Relaxed structures: amorphous Fe66Si20B14

A learned potential made each cell by melting and quenching, and DFT then relaxed it at 0 K.

A cell of the glass, with its volume free (14 B, 66 Fe and 20 Si atoms), relaxed in r2SCAN:
100
Lattice="10.3011 0 0 0 10.3011 0 0 0 10.3011" pbc="T T T"
Fe 5.463 6.139 0.131
Fe 9.451 9.334 0.267
Fe 9.326 1.597 0.368
Fe 7.121 3.048 0.448
Fe 7.152 8.173 0.397
B 4.764 0.443 0.483
Si 1.238 0.094 0.707
Fe 6.942 0.454 0.829
Fe 0.635 6.558 0.819
Fe 1.064 2.455 1.231
Fe 4.865 8.636 1.154
Si 7.338 5.244 1.324
B 0.793 4.497 1.61
B 4.148 6.706 1.599
Fe 5.067 2.222 1.695
Fe 2.49 8.306 1.665
Fe 8.737 7.014 1.752
B 8.038 1.885 2.03
B 5.236 0.147 2.147
Fe 3.15 0.486 2.06
Si 3.021 3.389 2.125
Fe 9.146 3.794 2.1
Fe 4.979 4.771 2.206
Fe 2.4 5.732 2.164
Si 0.295 8.315 2.441
Fe 8.882 10.175 2.436
Fe 6.077 6.911 2.561
Si 6.919 9.01 2.621
Si 1.083 1.052 3.18
Fe 6.981 3.437 3.215
Fe 0.072 5.755 3.244
Fe 6.645 1.02 3.298
B 4.548 0.974 3.53
Fe 1.108 3.441 3.529
Si 3.664 7.216 3.544
Fe 9.241 1.78 3.835
Fe 7.761 5.621 3.816
Fe 2.259 9.249 3.824
Fe 4.861 9.199 3.876
Fe 8.772 7.764 4.013
Fe 4.659 2.895 4.284
Fe 3.075 5.087 4.314
Fe 10.244 9.641 4.336
Si 5.562 5.159 4.504
Si 9.274 3.959 4.6
Si 6.423 7.59 4.799
Fe 2.837 1.065 4.857
Fe 1.347 7.225 4.875
Fe 7.606 9.808 4.888
B 0.977 4.97 5.048
Si 7.197 2.047 5.196
B 0.457 2.551 5.427
Fe 5.271 0.787 5.633
B 0.22 0.861 5.556
Fe 2.272 3.389 5.746
Fe 9.578 5.979 5.723
B 9.919 8.188 5.679
Fe 4.149 6.96 5.898
Si 3.568 9.276 5.892
Fe 7.569 4.072 6.239
B 3.851 2.266 6.301
Fe 4.414 4.403 6.376
Fe 1.285 9.48 6.377
Fe 8.046 7.695 6.538
Fe 9.038 2.015 6.553
Fe 6.286 6.048 6.579
B 7.362 0.433 6.73
Fe 2.106 5.619 6.689
Fe 9.242 9.906 6.717
Fe 5.811 8.873 6.753
Fe 1.473 1.546 7.171
Si 5.775 2.649 7.176
Fe 0.172 4.074 7.175
Fe 0.057 7.383 7.459
Fe 3.818 0.626 7.718
B 5.951 0.618 7.683
Fe 2.601 7.883 7.67
Si 8.493 5.527 7.868
Fe 3.278 3.18 8.191
B 2.002 10.007 8.273
Fe 3.916 5.601 8.391
Fe 6.24 4.499 8.538
Fe 8.405 3.175 8.608
Fe 6.783 7.044 8.643
Si 8.161 8.926 8.569
Si 10.198 0.396 8.658
Fe 7.817 0.916 8.749
Si 4.641 7.83 8.767
Si 1.27 6.069 8.869
Si 0.791 2.668 9.16
Fe 5.846 9.658 9.244
Fe 5.515 1.863 9.377
Fe 1.049 8.547 9.391
Fe 9.151 6.984 9.613
Fe 3.293 9.633 9.805
Fe 9.789 4.495 10.098
Si 4.585 3.897 10.217
Fe 2.145 4.393 10.216
Fe 3.047 6.938 10.186
Fe 3.104 1.839 10.284

A cell of the glass, with its volume free (14 B, 66 Fe and 20 Si atoms), relaxed in r2SCAN:
100
Lattice="10.2941 0 0 0 10.2941 0 0 0 10.2941" pbc="T T T"
Si 6.812 6.686 0.052
Fe 7.678 4.052 0.179
Fe 1.559 2.607 0.319
Fe 10.201 4.628 0.269
Fe 2.816 10.089 0.412
Si 3.636 7.813 0.791
Fe 2.309 5.344 0.945
Fe 9.141 6.94 0.934
Fe 1.262 7.545 0.932
Si 5.149 3.094 1.164
Fe 4.976 5.722 1.193
B 3.027 3.467 1.347
B 1.254 0.73 1.431
Fe 9.662 1.825 1.403
Fe 5.938 8.42 1.379
Fe 7.652 10.166 1.436
Fe 10.04 9.54 1.549
Fe 5.437 0.711 1.68
B 0.324 5.685 2.005
Fe 3.092 1.532 2.141
Si 7.413 2.145 2.205
Fe 8.792 4.533 2.313
Fe 7.198 6.379 2.457
Fe 1.213 3.72 2.605
Fe 1.94 9.198 2.632
Si 4.265 9.415 2.738
Fe 6.272 4.088 2.803
Si 7.958 8.482 2.911
Fe 3.818 4.391 2.981
B 1.686 6.008 3
Fe 3.597 6.999 3.023
Fe 10.152 7.472 3.071
B 5.408 5.889 3.345
Fe 0.865 1.221 3.403
Si 5.074 2.035 3.498
Fe 8.745 0.432 3.593
Si 9.394 2.763 3.704
Fe 6.339 10.11 3.886
Fe 10.146 5.231 4.21
B 8.492 6.908 4.256
Si 2.779 0.251 4.408
Fe 2.949 2.499 4.387
Fe 7.169 2.542 4.545
Si 7.517 5.075 4.457
Fe 1.748 7.227 4.739
Fe 2.307 4.925 4.785
Fe 6.37 7.446 4.76
Fe 0.627 9.413 4.912
Fe 4.263 8.802 4.98
Fe 4.358 6.116 5.133
B 9.994 7.277 5.12
Si 0.909 3.011 5.22
Fe 4.831 3.655 5.232
Fe 8.573 8.856 5.242
Fe 5 0.979 5.692
Fe 9.732 1.243 5.664
Si 7.486 0.695 5.92
Fe 8.964 3.736 5.959
Fe 8.574 6.224 6.327
B 6.333 2.507 6.421
Fe 6.503 4.633 6.481
Si 0.54 5.231 6.489
Si 2.4 8.678 6.497
Fe 6.318 9.1 6.609
Fe 2.782 0.696 6.705
Fe 2.697 3.394 6.675
Fe 0.281 7.685 7.014
Fe 2.351 6.338 7.139
Fe 4.363 7.594 7.115
B 4.388 9.714 7.084
B 8.951 2.27 7.312
Si 4.332 5.118 7.342
Si 0.549 10.063 7.315
Si 8.365 8.341 7.494
Fe 0.64 2.251 7.588
Fe 4.82 2.855 7.683
Fe 6.445 6.889 7.834
B 7.707 5.051 7.972
Fe 8.643 0.409 8.059
Fe 5.964 0.733 8.108
Fe 7.357 2.996 8.151
Fe 9.567 4.319 8.232
Si 2.688 1.955 8.654
Fe 1.674 4.325 8.681
Fe 8.714 6.532 8.927
Fe 2.226 8.536 8.92
Fe 5.916 4.92 9.073
Si 0.805 6.476 9.108
Fe 4.817 8.847 9.108
Fe 3.472 6.336 9.272
Fe 9.985 8.692 9.31
Si 9.409 2.38 9.467
B 5.824 2.899 9.485
Fe 7.405 8.91 9.521
Fe 0.733 0.53 9.645
Fe 3.783 3.87 9.679
Fe 4.503 1.375 9.946
Fe 7.244 1.504 10.132
B 8.973 0.185 10.155
B 5.934 10.143 10.238

A cell of the glass, with its volume free (14 B, 66 Fe and 20 Si atoms), relaxed in r2SCAN:
100
Lattice="10.2923 0 0 0 10.2923 0 0 0 10.2923" pbc="T T T"
Fe 8.561 8.655 0.011
Fe 2.358 1.699 0.119
Fe 2.841 4.172 0.085
Fe 0 3.113 0.293
B 8.939 6.579 0.262
Si 4.838 2.037 0.41
Si 2.244 6.398 0.514
Fe 8.851 1.052 0.683
Fe 7.406 2.996 0.893
Fe 4.473 7.04 0.929
Fe 2.021 8.758 1.042
Fe 4.14 10.042 0.971
Fe 0.247 7.129 1.508
Fe 6.121 8.684 1.53
Fe 6.517 5.483 1.592
B 7.822 9.837 1.669
Fe 9.18 5.016 1.898
B 9.264 2.934 2.031
Si 1.564 3.554 1.964
Fe 0.629 1.37 2.093
Fe 8.1 7.543 2.058
Fe 6.287 1.149 2.209
Fe 3.813 5.005 2.156
Fe 3.5 2.19 2.353
Si 5.578 3.468 2.363
B 3.98 8.436 2.423
Fe 9.802 9.528 2.52
B 1.128 8.451 2.927
Si 8.518 1.289 2.977
Fe 2.531 7.038 2.995
Fe 2.558 10.05 2.987
Fe 7.652 3.521 3.437
Si 0.723 5.322 3.435
Si 5.149 9.828 3.385
Si 7.669 5.875 3.577
Fe 5.661 7.412 3.594
Fe 7.607 9.48 3.774
Fe 9.889 7.264 3.859
Fe 10.075 3.09 4.063
Fe 2.592 4.103 4.087
Si 1.766 1.757 4.151
Si 4.072 5.862 4.433
Fe 4.061 1.231 4.489
Fe 6.695 1.516 4.607
Fe 4.999 3.436 4.587
Fe 3.618 8.458 4.78
B 9.363 8.945 4.85
Fe 9.697 0.747 4.917
Fe 1.197 9.138 4.893
Fe 9.201 5.158 5.248
Fe 7.685 7.519 5.223
B 7.9 3.383 5.447
Fe 1.768 6.478 5.373
Fe 6.585 5.275 5.59
Fe 5.903 9.534 5.62
Si 1.274 4.252 5.989
Si 5.314 7.225 6.059
Fe 3.181 2.7 6.222
Si 3.044 0.074 6.399
Fe 1.207 1.449 6.427
Fe 9.941 7.531 6.412
Fe 8.234 9.673 6.399
Fe 3.744 5.004 6.562
Fe 5.066 1.308 6.734
Fe 9.711 3.016 6.658
Fe 7.546 1.772 6.781
Si 5.644 3.546 6.889
B 8.225 6.242 6.888
B 9.483 1.049 7.033
Si 2.134 8.145 7.031
Fe 0.236 9.642 7.292
Fe 7.839 4.232 7.42
Fe 4.428 8.875 7.423
Fe 10.103 5.449 7.56
Fe 7.066 7.857 7.707
Si 6.416 10.229 7.919
B 2.542 1.643 8.107
Fe 2.092 6.1 8.147
B 9.03 8.508 8.164
Fe 1.727 3.624 8.268
Fe 4.851 6.55 8.347
Fe 4.078 2.93 8.62
B 9.967 3.793 8.642
B 3.717 4.872 8.625
Fe 8.578 0.146 8.698
Fe 0.412 1.605 8.732
B 8.728 6.792 8.674
Fe 2.066 9.997 8.699
Fe 6.322 2.45 8.893
Fe 4.321 0.49 8.956
Si 8.529 2.43 9.028
Fe 0.49 7.725 9.167
Fe 3.162 8.058 9.296
Si 5.436 8.602 9.581
Fe 8.222 4.753 9.714
Si 5.598 4.654 9.776
Fe 6.861 6.755 9.937
Fe 0.322 5.356 9.987
Fe 6.613 0.354 10.288
Si 0.329 10.033 10.29

A cell of the glass, with its volume free (14 B, 66 Fe and 20 Si atoms), relaxed in r2SCAN:
100
Lattice="10.286 0 0 0 10.286 0 0 0 10.286" pbc="T T T"
Fe 8.671 7.987 0.026
B 5.056 1.479 0.194
Fe 9.657 5.918 0.339
Fe 1.399 4.146 0.359
Fe 4.067 3.106 0.652
Si 9.79 9.879 0.692
Fe 6.669 2.488 1.06
Fe 2.065 6.778 1.147
Fe 4.539 6.524 1.191
Fe 1.759 9.325 1.228
Fe 3.465 0.769 1.273
Fe 5.9 0.122 1.445
Fe 0.803 1.454 1.372
Fe 7.019 6.608 1.354
B 0.133 7.78 1.405
Fe 9.574 3.402 1.514
Si 4.162 8.858 1.556
Si 7.718 9.047 1.781
Si 5.924 4.591 1.988
Fe 8.335 1.076 2.095
Fe 3.109 4.689 2.167
Si 8.414 5.09 2.252
B 1.054 3.575 2.37
Fe 0.56 5.632 2.509
Si 2.635 2.333 2.694
Fe 8.987 7.324 2.922
B 6.339 1.409 2.959
Fe 4.892 2.823 2.983
Fe 5.949 8.119 3.076
Fe 9.798 9.781 3.156
Si 1.925 0.059 3.442
Fe 7.562 3.037 3.407
Fe 1.112 7.978 3.363
Fe 4.428 0.284 3.572
Fe 0.092 1.994 3.599
Fe 4.878 5.882 3.634
Fe 3.516 8.217 3.694
Fe 2.486 6.03 3.977
Fe 7.19 10.163 3.976
Fe 9.556 4.285 4.145
Fe 7.253 5.795 4.135
Fe 1.629 3.895 4.314
B 6.02 4.107 4.344
Si 3.881 4.018 4.758
Fe 2.803 1.84 5.026
Fe 5.809 1.838 5.029
B 5.904 7.124 4.982
B 8.988 9.88 5.044
B 1.957 7.471 5.293
Fe 5.391 9.216 5.345
Fe 0.545 0.482 5.419
Fe 8.436 1.633 5.396
Fe 7.759 8.203 5.428
Si 9.217 6.178 5.499
Fe 0.06 8.283 5.531
Fe 2.577 9.413 5.73
Fe 7.773 3.964 5.784
Fe 3.908 7.098 5.859
Fe 5.434 5.243 6.009
Fe 0.169 3.058 6.053
Fe 1.122 5.557 6.247
B 2.246 3.534 6.374
Si 4.206 0.608 6.614
B 5.828 7.652 6.63
B 6.783 2.456 6.838
Fe 4.667 2.952 6.814
Fe 7.352 6.299 6.867
Fe 6.571 0.492 7.094
Fe 8.863 10.075 7.087
B 10.234 1.394 7.198
Si 3.348 5.202 7.207
Fe 2.146 1.545 7.355
Fe 2.157 7.48 7.482
Si 0.801 9.473 7.47
Fe 4.526 8.824 7.716
Fe 9.164 4.824 7.83
Fe 9.496 7.312 7.786
Si 6.676 4.333 7.897
Fe 8.549 2.388 7.977
Fe 7.155 8.539 8.095
Fe 0.916 3.333 8.304
Fe 5.111 6.558 8.318
Si 3.536 3.312 8.747
Si 0.917 5.785 8.797
Fe 2.695 9.879 8.769
Fe 5.97 2.403 8.925
B 9.358 9.176 8.856
Fe 0.185 0.712 9.08
Si 5.407 0.017 9.16
Si 7.462 6.381 9.238
Fe 3.125 5.463 9.549
Fe 0.85 8.13 9.612
Fe 7.761 0.064 9.652
B 9.804 3.918 9.728
Si 3.447 7.832 9.668
Si 2.205 1.658 9.811
Fe 5.48 4.797 9.969
Fe 7.811 4.205 10.087
Si 8.883 1.978 10.26
Fe 5.969 8.261 10.278
